Relaxed structures from a DFT study of these cases:
- HfCl4 adsorbed on a full inhibitor layer of 3-hexyne (bound by hexyne → C6H9* + ½ H2; 3.2 per nm²) on bare Ru(0001)
- the reaction HfCl4 → HfCl3* + Cl* at a full inhibitor layer of 3-hexyne (bound by hexyne → C6H9* + ½ H2; 3.2 per nm²) on bare Ru(0001)
- HfCl4 adsorbed on a full inhibitor layer of 3-hexyne (bound by hexyne → C6H9* + ½ H2; 3.2 per nm²), less one molecule per cell, on bare Ru(0001)
- the reaction HfCl4 → HfCl3* + Cl* at a full inhibitor layer of 3-hexyne (bound by hexyne → C6H9* + ½ H2; 3.2 per nm²), less one molecule per cell, on bare Ru(0001)

They can include metastable forms and reference structures, such as a clean host or a free molecule. Learned potentials proposed many of the starting structures, and made any amorphous part.

A slab (C30Cl4H45HfRu100), relaxed in r2SCAN+rVV10 with the first 50 atoms held:
180
Lattice="13.485 0 0 -6.7425 11.6784 0 0 0 27.5" pbc="T T F"
Ru 0 1.557 6
Ru 2.697 1.557 6
Ru 5.394 1.557 6
Ru 8.091 1.557 6
Ru 10.788 1.557 6
Ru -1.349 3.893 6
Ru 1.348 3.893 6
Ru 4.045 3.893 6
Ru 6.742 3.893 6
Ru 9.439 3.893 6
Ru -2.697 6.229 6
Ru 0 6.229 6
Ru 2.697 6.229 6
Ru 5.394 6.229 6
Ru 8.091 6.229 6
Ru -4.046 8.564 6
Ru -1.349 8.564 6
Ru 1.348 8.564 6
Ru 4.045 8.564 6
Ru 6.742 8.564 6
Ru -5.394 10.9 6
Ru -2.697 10.9 6
Ru 0 10.9 6
Ru 2.697 10.9 6
Ru 5.394 10.9 6
Ru 1.348 0.779 8.126
Ru 4.045 0.779 8.126
Ru 6.742 0.779 8.126
Ru 9.439 0.779 8.126
Ru 12.136 0.779 8.126
Ru 0 3.114 8.126
Ru 2.697 3.114 8.126
Ru 5.394 3.114 8.126
Ru 8.091 3.114 8.126
Ru 10.788 3.114 8.126
Ru -1.349 5.45 8.126
Ru 1.348 5.45 8.126
Ru 4.045 5.45 8.126
Ru 6.742 5.45 8.126
Ru 9.439 5.45 8.126
Ru -2.697 7.786 8.126
Ru 0 7.786 8.126
Ru 2.697 7.786 8.126
Ru 5.394 7.786 8.126
Ru 8.091 7.786 8.126
Ru -4.046 10.121 8.126
Ru -1.349 10.121 8.126
Ru 1.348 10.121 8.126
Ru 4.045 10.121 8.126
Ru 6.742 10.121 8.126
Ru 2.708 1.58 10.247
Ru 8.094 1.567 10.246
Ru 1.352 3.91 10.176
Ru 4.055 3.889 10.216
Ru -2.693 6.23 10.233
Ru 0.005 6.241 10.248
Ru 2.704 6.213 10.23
Ru -4.049 8.559 10.233
Ru 1.349 8.568 10.238
Ru 4.04 8.561 10.236
Ru 6.735 8.569 10.225
Ru -5.39 10.88 10.244
Ru 0.008 10.903 10.239
Ru 2.703 10.908 10.247
Ru 5.386 10.898 10.238
Ru -0.009 1.565 10.251
Ru 5.411 1.576 10.254
Ru 10.805 1.562 10.254
Ru -1.329 3.887 10.25
Ru 6.739 3.867 10.257
Ru 9.443 3.892 10.254
Ru 5.388 6.217 10.27
Ru 8.107 6.239 10.264
Ru -1.347 8.555 10.254
Ru -2.703 10.897 10.254
Ru 1.365 0.771 12.273
Ru 4.022 0.772 12.273
Ru 9.45 0.792 12.29
Ru 0.014 3.144 12.349
Ru 2.705 3.098 12.294
Ru 1.327 5.435 12.265
Ru 9.461 5.441 12.292
Ru -1.327 5.503 12.283
Ru 6.767 5.487 12.289
Ru 2.67 7.723 12.339
Ru 5.453 7.779 12.287
Ru -1.328 10.13 12.26
Ru 6.743 10.128 12.283
Ru 6.781 0.718 12.39
Ru 8.107 3.126 12.364
Ru 10.838 3.161 12.363
Ru 4.035 5.516 12.382
Ru 8.08 7.724 12.362
Ru -2.669 7.782 12.393
Ru 0.012 7.765 12.361
Ru 1.316 10.135 12.356
Ru 4.04 10.113 12.382
Ru -4.006 10.189 12.374
Ru 12.142 0.789 12.462
Ru 5.437 3.116 12.693
C 2.651 9.198 13.807
C 1.364 8.609 13.912
C -3.577 8.832 13.933
C 11.495 2.079 14.03
C 4.225 4.18 14.003
C 6.543 2.028 14.061
C 3.619 2.939 14.06
C -1.011 3.064 14.102
C 7.125 3.281 14.141
C -4.278 7.645 14.055
Cl -6.596 11.592 14.228
C 3.727 9.799 14.526
C 6.445 0.744 14.611
C 4.25 5.455 14.595
C -3.394 10.06 14.583
H -2.382 10.464 14.579
H 5.442 0.335 14.69
H 9.833 0.959 14.743
H -1.554 5.876 14.743
H 4.962 8.045 14.707
H 5.217 5.91 14.778
H 3.492 1.02 14.93
H -1.277 8.17 14.986
H 3.459 10.72 15.034
H 0.317 4.407 15.071
H 7.24 5.188 15.07
H 9.089 5.815 15.14
C 10.615 1.613 15.153
C 3.352 2.061 15.24
C -0.673 3.938 15.263
H 2.231 5.368 15.303
C 0.861 8.235 15.307
C 4.74 8.966 15.264
H 2.272 2.129 15.43
C 7.067 4.153 15.363
H -2.7 4.695 15.409
C 9.113 6.885 15.35
H 0.935 7.15 15.396
H 5.68 9.502 15.397
H 1.061 10.95 15.438
H 10.076 2.485 15.535
C -1.683 5.071 15.49
H 6.984 7.255 15.542
C 3.184 5.829 15.577
H 3.041 6.905 15.618
H -0.702 9.714 15.6
C 7.394 0.254 15.676
C -0.559 8.636 15.663
H 8.226 0.941 15.8
H 6.048 4.12 15.753
H -5.187 10.002 15.766
C -4.171 10.382 15.832
H -3.47 7.073 15.946
H 1.557 8.654 16.047
H -4.233 11.448 16.04
H 4.948 11.608 16.036
H 9.053 3.926 16.236
C 7.876 7.262 16.171
C 11.306 0.908 16.313
H 4.378 8.668 16.258
H 5.202 2.244 16.362
C 4.128 2.347 16.518
C 8.008 3.77 16.498
H -1.598 5.603 16.461
H 6.876 0.175 16.639
H 12.187 1.462 16.649
H 3.445 5.495 16.588
H 7.969 8.256 16.601
H -0.782 8.324 16.688
H -3.683 9.906 16.693
H 7.884 2.726 16.787
H 3.929 3.354 16.887
H 7.734 6.557 16.992
H 10.632 0.801 17.165
H 3.832 1.646 17.301
Hf -0.442 3.733 17.405
H 7.798 4.379 17.379
Cl 0.963 1.972 17.974
Cl 0.706 5.653 18.065
Cl 11.019 3.591 18.548

A slab (C24Cl4H36HfRu100), relaxed in r2SCAN+rVV10 with the first 50 atoms held:
165
Lattice="13.485 0 0 -6.7425 11.6784 0 0 0 27.5" pbc="T T F"
Ru 0 1.557 6
Ru 2.697 1.557 6
Ru 5.394 1.557 6
Ru 8.091 1.557 6
Ru 10.788 1.557 6
Ru -1.349 3.893 6
Ru 1.348 3.893 6
Ru 4.045 3.893 6
Ru 6.742 3.893 6
Ru 9.439 3.893 6
Ru -2.697 6.229 6
Ru 0 6.229 6
Ru 2.697 6.229 6
Ru 5.394 6.229 6
Ru 8.091 6.229 6
Ru -4.046 8.564 6
Ru -1.349 8.564 6
Ru 1.348 8.564 6
Ru 4.045 8.564 6
Ru 6.742 8.564 6
Ru -5.394 10.9 6
Ru -2.697 10.9 6
Ru 0 10.9 6
Ru 2.697 10.9 6
Ru 5.394 10.9 6
Ru 1.348 0.779 8.126
Ru 4.045 0.779 8.126
Ru 6.742 0.779 8.126
Ru 9.439 0.779 8.126
Ru 12.136 0.779 8.126
Ru 0 3.114 8.126
Ru 2.697 3.114 8.126
Ru 5.394 3.114 8.126
Ru 8.091 3.114 8.126
Ru 10.788 3.114 8.126
Ru -1.349 5.45 8.126
Ru 1.348 5.45 8.126
Ru 4.045 5.45 8.126
Ru 6.742 5.45 8.126
Ru 9.439 5.45 8.126
Ru -2.697 7.786 8.126
Ru 0 7.786 8.126
Ru 2.697 7.786 8.126
Ru 5.394 7.786 8.126
Ru 8.091 7.786 8.126
Ru -4.046 10.121 8.126
Ru -1.349 10.121 8.126
Ru 1.348 10.121 8.126
Ru 4.045 10.121 8.126
Ru 6.742 10.121 8.126
Ru 10.788 1.555 10.231
Ru -1.356 3.891 10.239
Ru 1.344 3.897 10.238
Ru 4.044 3.88 10.222
Ru 6.751 3.901 10.236
Ru 9.438 3.905 10.228
Ru 2.709 6.208 10.238
Ru -4.046 8.56 10.215
Ru 1.353 8.564 10.232
Ru 4.034 8.559 10.239
Ru 6.733 8.569 10.244
Ru -2.704 10.893 10.234
Ru -0.002 10.915 10.246
Ru 5.389 10.895 10.242
Ru -0.013 1.549 10.252
Ru 2.689 1.559 10.255
Ru 5.391 1.559 10.261
Ru 8.099 1.563 10.251
Ru -2.693 6.236 10.258
Ru -0.001 6.243 10.255
Ru 5.381 6.222 10.253
Ru 8.102 6.24 10.262
Ru -1.335 8.576 10.25
Ru -5.383 10.891 10.254
Ru 2.697 10.915 10.254
Ru 1.353 0.748 12.295
Ru 6.806 0.772 12.299
Ru 8.062 3.145 12.286
Ru 10.735 3.2 12.342
Ru -1.314 5.464 12.294
Ru 1.324 5.452 12.274
Ru 6.756 5.452 12.289
Ru 2.678 7.713 12.347
Ru 5.423 7.767 12.292
Ru 6.719 10.14 12.286
Ru -1.34 10.181 12.283
Ru 12.14 0.73 12.388
Ru 4.057 0.831 12.364
Ru 9.432 0.821 12.367
Ru 0.011 3.136 12.383
Ru 2.616 3.066 12.364
Ru 5.498 3.067 12.359
Ru 4.054 5.453 12.377
Ru 9.447 5.506 12.374
Ru -2.603 7.754 12.366
Ru -0.016 7.794 12.364
Ru 8.006 7.764 12.355
Ru -4.033 10.145 12.369
Ru 4.073 10.09 12.4
Ru 1.304 10.177 12.363
C 4.072 3.761 13.748
C 12.129 2.261 13.818
C -4.048 8.466 13.751
C 2.646 9.243 13.801
C 10.821 1.725 13.871
C 4.068 2.338 13.89
C -4.048 7.044 13.902
C 1.369 8.635 13.857
C -0.355 2.98 14.538
C 4.081 4.981 14.508
C -4.011 9.701 14.493
C 3.755 9.734 14.549
H 4.859 7.876 14.748
H -1.405 4.857 14.779
H 1.958 5.196 14.799
H 7.347 9.966 14.76
H 0.444 2.377 14.968
H 5.041 5.235 14.96
H -3.051 9.924 14.962
H 3.591 10.682 15.048
H 9.315 0.768 15.084
H 7.442 5.528 15.147
H -0.136 7.672 15.073
H -0.576 10.144 15.149
H 6.242 1.185 15.192
C 10.142 1.478 15.21
C 0.687 8.385 15.194
H 3.788 0.703 15.262
C 4.15 1.735 15.28
C -0.742 4.191 15.35
C 2.892 5.359 15.349
H 9.907 5.502 15.327
C 9.383 6.461 15.303
C 4.631 8.786 15.325
C -5.202 10.144 15.304
H 9.66 2.421 15.498
H -5.156 11.219 15.514
H 2.937 6.412 15.629
H 5.574 9.257 15.605
H 0.133 4.768 15.652
H 7.379 7.194 15.728
C 5.573 1.771 15.831
C 7.947 6.263 15.783
C 0.162 9.677 15.811
H 11.748 0.207 15.943
H 3.479 2.299 15.939
H 5.957 2.793 15.858
H 1.414 7.914 15.867
H -3.568 7.142 15.981
H 0.97 10.399 15.954
C 11.1 1.009 16.304
H -1.284 3.907 16.263
H 2.843 4.763 16.272
H 4.138 8.463 16.253
H -5.267 9.593 16.252
H 11.748 1.821 16.632
H 5.606 1.355 16.842
H 7.93 5.9 16.813
H -0.307 9.481 16.777
H 10.547 0.642 17.172
Cl 1.159 1.847 17.687
Cl -3.084 10.69 18.086
Cl 6.63 10.084 18.627
Hf -5.097 11.567 18.799
Cl 1.883 0.41 21.024

A slab (C24Cl4H36HfRu100), relaxed in r2SCAN+rVV10 with the first 50 atoms held:
165
Lattice="13.485 0 0 -6.7425 11.6784 0 0 0 27.5" pbc="T T F"
Ru 0 1.557 6
Ru 2.697 1.557 6
Ru 5.394 1.557 6
Ru 8.091 1.557 6
Ru 10.788 1.557 6
Ru -1.349 3.893 6
Ru 1.348 3.893 6
Ru 4.045 3.893 6
Ru 6.742 3.893 6
Ru 9.439 3.893 6
Ru -2.697 6.229 6
Ru 0 6.229 6
Ru 2.697 6.229 6
Ru 5.394 6.229 6
Ru 8.091 6.229 6
Ru -4.046 8.564 6
Ru -1.349 8.564 6
Ru 1.348 8.564 6
Ru 4.045 8.564 6
Ru 6.742 8.564 6
Ru -5.394 10.9 6
Ru -2.697 10.9 6
Ru 0 10.9 6
Ru 2.697 10.9 6
Ru 5.394 10.9 6
Ru 1.348 0.779 8.126
Ru 4.045 0.779 8.126
Ru 6.742 0.779 8.126
Ru 9.439 0.779 8.126
Ru 12.136 0.779 8.126
Ru 0 3.114 8.126
Ru 2.697 3.114 8.126
Ru 5.394 3.114 8.126
Ru 8.091 3.114 8.126
Ru 10.788 3.114 8.126
Ru -1.349 5.45 8.126
Ru 1.348 5.45 8.126
Ru 4.045 5.45 8.126
Ru 6.742 5.45 8.126
Ru 9.439 5.45 8.126
Ru -2.697 7.786 8.126
Ru 0 7.786 8.126
Ru 2.697 7.786 8.126
Ru 5.394 7.786 8.126
Ru 8.091 7.786 8.126
Ru -4.046 10.121 8.126
Ru -1.349 10.121 8.126
Ru 1.348 10.121 8.126
Ru 4.045 10.121 8.126
Ru 6.742 10.121 8.126
Ru 10.788 1.555 10.231
Ru -1.355 3.891 10.239
Ru 1.344 3.895 10.237
Ru 4.044 3.88 10.222
Ru 6.751 3.9 10.237
Ru 9.437 3.905 10.229
Ru 2.708 6.208 10.24
Ru -4.046 8.561 10.216
Ru 1.353 8.564 10.233
Ru 4.033 8.558 10.241
Ru 6.733 8.569 10.244
Ru -2.705 10.893 10.237
Ru -0.003 10.915 10.245
Ru 5.389 10.895 10.242
Ru -0.012 1.549 10.253
Ru 2.69 1.56 10.256
Ru 5.392 1.56 10.26
Ru 8.099 1.564 10.252
Ru -2.693 6.237 10.258
Ru -0.001 6.242 10.255
Ru 5.382 6.222 10.253
Ru 8.102 6.24 10.262
Ru -1.334 8.576 10.252
Ru -5.383 10.89 10.255
Ru 2.696 10.915 10.254
Ru 1.355 0.749 12.297
Ru 6.806 0.773 12.299
Ru 8.063 3.146 12.288
Ru 10.738 3.197 12.339
Ru -1.315 5.466 12.295
Ru 1.324 5.45 12.275
Ru 6.757 5.451 12.29
Ru 2.679 7.715 12.348
Ru 5.424 7.767 12.293
Ru 6.718 10.14 12.287
Ru -1.34 10.181 12.285
Ru 12.14 0.731 12.389
Ru 4.057 0.832 12.364
Ru 9.432 0.821 12.369
Ru 0.011 3.138 12.382
Ru 2.62 3.067 12.363
Ru 5.497 3.069 12.357
Ru 4.052 5.453 12.379
Ru 9.446 5.506 12.372
Ru -2.605 7.756 12.366
Ru -0.015 7.792 12.365
Ru 8.009 7.764 12.354
Ru -4.036 10.146 12.371
Ru 4.072 10.089 12.399
Ru 1.304 10.179 12.362
C 12.132 2.26 13.82
C 4.081 3.762 13.752
C -4.043 8.466 13.753
C 2.639 9.252 13.8
C 10.824 1.727 13.875
C 4.068 2.34 13.89
C -4.055 7.044 13.903
C 1.365 8.635 13.858
C -0.36 2.993 14.538
C 4.083 4.982 14.511
C -4.011 9.7 14.497
C 3.746 9.742 14.55
H -1.469 4.832 14.774
H 1.963 5.106 14.835
H 4.833 7.878 14.764
H 7.348 9.931 14.781
H 0.445 2.401 14.973
H 5.043 5.248 14.956
H -3.051 9.928 14.962
H 3.584 10.695 15.041
H 9.314 0.786 15.1
H 7.42 5.539 15.134
H -0.118 7.659 15.094
H -0.615 10.123 15.123
H 3.82 0.686 15.248
H 6.259 1.259 15.219
C 10.148 1.49 15.218
C 0.688 8.394 15.2
C 4.147 1.73 15.279
C -0.765 4.205 15.339
H 9.884 5.496 15.329
C 9.367 6.459 15.304
C 4.613 8.792 15.335
C -5.201 10.13 15.316
C 2.895 5.343 15.36
H 9.677 2.438 15.506
H -5.17 11.208 15.518
H 0.095 4.821 15.603
H 2.89 6.409 15.589
H 5.559 9.258 15.613
H 7.366 7.204 15.721
C 7.927 6.269 15.776
C 0.133 9.685 15.794
C 5.558 1.811 15.854
H 3.445 2.268 15.927
H 5.903 2.847 15.9
H 1.425 7.956 15.883
H 0.923 10.428 15.924
H 11.737 0.197 15.95
H -3.584 7.135 15.985
C 11.108 1.016 16.309
H -1.268 3.921 16.274
H 2.895 4.79 16.311
H 4.115 8.482 16.265
H -5.246 9.592 16.272
H 11.776 1.819 16.619
H 7.902 5.901 16.804
H -0.334 9.495 16.763
H 5.59 1.385 16.86
H 10.558 0.67 17.186
Cl 1.177 2.149 17.748
Cl -3.165 10.921 18.14
Cl 6.547 10.405 18.558
Hf 1.583 0.163 18.843
Cl 1.77 0.622 21.086

A slab (C24Cl4H36HfRu100), relaxed in r2SCAN+rVV10 with the first 50 atoms held:
165
Lattice="13.485 0 0 -6.7425 11.6784 0 0 0 27.5" pbc="T T F"
Ru 0 1.557 6
Ru 2.697 1.557 6
Ru 5.394 1.557 6
Ru 8.091 1.557 6
Ru 10.788 1.557 6
Ru -1.349 3.893 6
Ru 1.348 3.893 6
Ru 4.045 3.893 6
Ru 6.742 3.893 6
Ru 9.439 3.893 6
Ru -2.697 6.229 6
Ru 0 6.229 6
Ru 2.697 6.229 6
Ru 5.394 6.229 6
Ru 8.091 6.229 6
Ru -4.046 8.564 6
Ru -1.349 8.564 6
Ru 1.348 8.564 6
Ru 4.045 8.564 6
Ru 6.742 8.564 6
Ru -5.394 10.9 6
Ru -2.697 10.9 6
Ru 0 10.9 6
Ru 2.697 10.9 6
Ru 5.394 10.9 6
Ru 1.348 0.779 8.126
Ru 4.045 0.779 8.126
Ru 6.742 0.779 8.126
Ru 9.439 0.779 8.126
Ru 12.136 0.779 8.126
Ru 0 3.114 8.126
Ru 2.697 3.114 8.126
Ru 5.394 3.114 8.126
Ru 8.091 3.114 8.126
Ru 10.788 3.114 8.126
Ru -1.349 5.45 8.126
Ru 1.348 5.45 8.126
Ru 4.045 5.45 8.126
Ru 6.742 5.45 8.126
Ru 9.439 5.45 8.126
Ru -2.697 7.786 8.126
Ru 0 7.786 8.126
Ru 2.697 7.786 8.126
Ru 5.394 7.786 8.126
Ru 8.091 7.786 8.126
Ru -4.046 10.121 8.126
Ru -1.349 10.121 8.126
Ru 1.348 10.121 8.126
Ru 4.045 10.121 8.126
Ru 6.742 10.121 8.126
Ru 5.396 1.544 10.237
Ru 10.782 1.541 10.235
Ru -0.001 1.554 10.242
Ru 2.706 1.552 10.242
Ru -1.354 3.898 10.228
Ru 1.342 3.9 10.217
Ru 4.038 3.894 10.212
Ru 9.43 3.919 10.222
Ru 0.002 6.241 10.248
Ru 2.687 6.224 10.249
Ru -4.056 8.559 10.225
Ru -1.327 8.578 10.231
Ru 1.351 8.57 10.236
Ru 6.728 8.573 10.24
Ru -2.701 10.887 10.222
Ru -0.011 10.923 10.246
Ru 8.093 1.561 10.28
Ru 6.759 3.903 10.251
Ru -2.704 6.238 10.28
Ru 5.387 6.214 10.265
Ru 8.115 6.215 10.258
Ru 4.031 8.567 10.256
Ru -5.38 10.888 10.261
Ru 2.69 10.912 10.256
Ru 5.387 10.896 10.26
Ru 1.345 0.755 12.284
Ru 0.022 3.137 12.345
Ru 2.699 3.081 12.33
Ru 5.349 3.105 12.296
Ru 10.781 3.117 12.301
Ru 8.13 3.154 12.33
Ru 1.335 5.432 12.272
Ru -1.304 5.471 12.287
Ru 4.003 5.469 12.305
Ru 6.723 5.516 12.348
Ru 2.688 7.712 12.345
Ru -2.639 7.787 12.32
Ru 5.389 7.783 12.282
Ru 8.024 7.781 12.304
Ru 6.72 10.148 12.295
Ru -1.365 10.156 12.28
Ru 12.149 0.731 12.37
Ru 4.037 0.799 12.368
Ru 6.764 0.804 12.356
Ru 9.479 0.815 12.363
Ru -0.021 7.779 12.357
Ru -4.063 10.133 12.384
Ru 4.056 10.07 12.413
Ru 1.285 10.164 12.362
Ru 9.501 5.523 12.54
C -1.368 2.391 13.802
C -4.214 8.39 13.798
C 1.378 8.54 13.833
C 2.536 9.36 13.812
C 10.968 1.597 13.932
C 3.47 1.911 14.031
C 4.105 3.173 13.999
C -3.642 7.115 14.024
H 4.347 5.266 14.401
C -0.297 3.049 14.482
Cl 8.92 4.044 14.517
C -4.327 9.645 14.497
H 6.979 9.941 14.471
H -1.179 5.008 14.606
C 3.661 9.724 14.588
Cl 6.618 6.206 14.707
Cl 6.884 1.167 14.803
Hf 6.385 3.67 14.773
H 1.988 0.636 14.87
C 4.16 4.286 14.908
H 0.413 2.387 14.967
H -0.05 7.411 14.988
H 3.65 10.725 14.988
H 4.228 7.698 15.056
H -3.461 9.916 15.102
C 2.731 1.361 15.217
C -0.545 4.34 15.208
C 0.733 8.16 15.157
C -5.648 9.93 15.175
H 9.594 0.655 15.315
C 10.472 1.304 15.339
H -0.621 9.839 15.257
H 0.384 4.876 15.404
H -2.722 5.756 15.405
C -3.116 6.768 15.406
C 4.313 8.702 15.478
H -2.257 7.436 15.559
H 5.37 8.911 15.641
H 2.189 2.165 15.724
H -5.655 10.886 15.697
H -2.431 11.641 15.721
H 5.363 11.594 15.744
H 10.113 2.241 15.771
H 1.5 7.667 15.769
H 2.259 4.548 15.92
H 7.589 9.147 15.901
C 0.147 9.366 15.878
C 3.326 4.461 16.148
H 0.911 10.12 16.077
C 3.675 0.696 16.218
C 11.57 0.73 16.237
H -1.064 4.181 16.164
H 12.303 1.496 16.493
H 8.58 6.228 16.527
H 3.827 8.7 16.463
C 9.419 6.918 16.591
H 4.337 1.434 16.677
H 3.637 5.366 16.674
H -4.457 7.932 16.67
H 3.46 3.628 16.84
H -0.305 9.07 16.827
H 3.111 0.202 17.013
H 11.139 0.352 17.167
Cl 6.51 3.552 17.168
H -3.523 6.7 17.513

A slab (C24H36Ru100), relaxed in r2SCAN+rVV10 with the first 50 atoms held:
160
Lattice="13.485 0 0 -6.7425 11.6784 0 0 0 25" pbc="T T F"
Ru 0 1.557 6
Ru 2.697 1.557 6
Ru 5.394 1.557 6
Ru 8.091 1.557 6
Ru 10.788 1.557 6
Ru -1.349 3.893 6
Ru 1.348 3.893 6
Ru 4.045 3.893 6
Ru 6.742 3.893 6
Ru 9.439 3.893 6
Ru -2.697 6.229 6
Ru 0 6.229 6
Ru 2.697 6.229 6
Ru 5.394 6.229 6
Ru 8.091 6.229 6
Ru -4.046 8.564 6
Ru -1.349 8.564 6
Ru 1.348 8.564 6
Ru 4.045 8.564 6
Ru 6.742 8.564 6
Ru -5.394 10.9 6
Ru -2.697 10.9 6
Ru 0 10.9 6
Ru 2.697 10.9 6
Ru 5.394 10.9 6
Ru 1.348 0.779 8.126
Ru 4.045 0.779 8.126
Ru 6.742 0.779 8.126
Ru 9.439 0.779 8.126
Ru 12.136 0.779 8.126
Ru 0 3.114 8.126
Ru 2.697 3.114 8.126
Ru 5.394 3.114 8.126
Ru 8.091 3.114 8.126
Ru 10.788 3.114 8.126
Ru -1.349 5.45 8.126
Ru 1.348 5.45 8.126
Ru 4.045 5.45 8.126
Ru 6.742 5.45 8.126
Ru 9.439 5.45 8.126
Ru -2.697 7.786 8.126
Ru 0 7.786 8.126
Ru 2.697 7.786 8.126
Ru 5.394 7.786 8.126
Ru 8.091 7.786 8.126
Ru -4.046 10.121 8.126
Ru -1.349 10.121 8.126
Ru 1.348 10.121 8.126
Ru 4.045 10.121 8.126
Ru 6.742 10.121 8.126
Ru 10.788 1.555 10.23
Ru -1.355 3.891 10.24
Ru 1.344 3.897 10.237
Ru 4.043 3.88 10.222
Ru 6.751 3.9 10.235
Ru 9.437 3.906 10.232
Ru 2.709 6.208 10.24
Ru -4.046 8.56 10.217
Ru 1.353 8.563 10.232
Ru 4.034 8.559 10.239
Ru 6.733 8.568 10.242
Ru -2.706 10.892 10.234
Ru -0.003 10.915 10.245
Ru 5.391 10.894 10.241
Ru -0.013 1.549 10.252
Ru 2.69 1.559 10.255
Ru 5.392 1.559 10.26
Ru 8.099 1.564 10.252
Ru -2.693 6.238 10.259
Ru -0.002 6.242 10.255
Ru 5.382 6.221 10.253
Ru 8.1 6.242 10.265
Ru -1.334 8.576 10.251
Ru -5.384 10.89 10.255
Ru 2.697 10.915 10.254
Ru 1.351 0.747 12.295
Ru 6.806 0.773 12.3
Ru 8.061 3.148 12.287
Ru 10.74 3.192 12.338
Ru -1.316 5.466 12.296
Ru 1.322 5.451 12.275
Ru 6.756 5.451 12.288
Ru 2.68 7.714 12.346
Ru 5.426 7.765 12.293
Ru 6.72 10.137 12.286
Ru -1.339 10.182 12.284
Ru 12.142 0.73 12.389
Ru 4.059 0.833 12.362
Ru 9.432 0.821 12.369
Ru 0.01 3.138 12.385
Ru 2.617 3.067 12.361
Ru 5.499 3.067 12.361
Ru 4.051 5.452 12.378
Ru 9.442 5.504 12.378
Ru -2.598 7.759 12.372
Ru -0.013 7.791 12.365
Ru 8.012 7.763 12.361
Ru -4.039 10.146 12.368
Ru 4.075 10.09 12.396
Ru 1.304 10.176 12.362
C 12.142 2.24 13.826
C 4.083 3.767 13.75
C -4.018 8.48 13.765
C 2.647 9.255 13.794
C 10.824 1.73 13.874
C 4.058 2.344 13.888
C -4.065 7.063 13.903
C 1.378 8.63 13.859
C -0.359 2.984 14.545
C 4.088 4.987 14.51
C -4.006 9.723 14.493
C 3.757 9.739 14.546
H 4.85 7.874 14.74
H -1.575 4.741 14.796
H 1.968 5.123 14.841
H 7.361 9.9 14.824
H 5.052 5.251 14.947
H -3.04 9.98 14.932
H 0.456 2.408 14.983
H 3.6 10.689 15.043
H 9.309 0.783 15.085
H -0.019 7.583 15.127
H -0.701 10 15.089
H 3.775 0.7 15.245
H 6.219 1.216 15.221
C 10.136 1.493 15.21
H 9.467 5.344 15.195
C 0.727 8.38 15.211
C 4.121 1.736 15.277
C -0.789 4.195 15.334
C 9.393 6.433 15.285
C 4.622 8.78 15.322
C -5.184 10.137 15.336
C 2.904 5.355 15.362
H 9.655 2.438 15.49
H 0.039 4.883 15.511
H -5.176 11.215 15.524
H 2.906 6.421 15.587
H 5.565 9.243 15.612
H 8.404 6.636 15.715
H -2.016 6.834 15.725
C 0.077 9.639 15.771
C 5.534 1.791 15.852
H 3.428 2.287 15.926
H 5.903 2.819 15.883
H 1.497 8.019 15.903
H 0.809 10.444 15.878
H 11.721 0.211 15.969
C -2.992 6.961 16.199
H 4.118 8.451 16.242
C 11.084 1.028 16.315
H -1.203 3.916 16.313
H 2.904 4.806 16.314
H -5.191 9.622 16.308
H -3.124 8.024 16.404
H 11.743 1.836 16.633
H -0.374 9.442 16.746
H 5.559 1.376 16.862
H -2.987 6.423 17.149
H 10.521 0.685 17.186
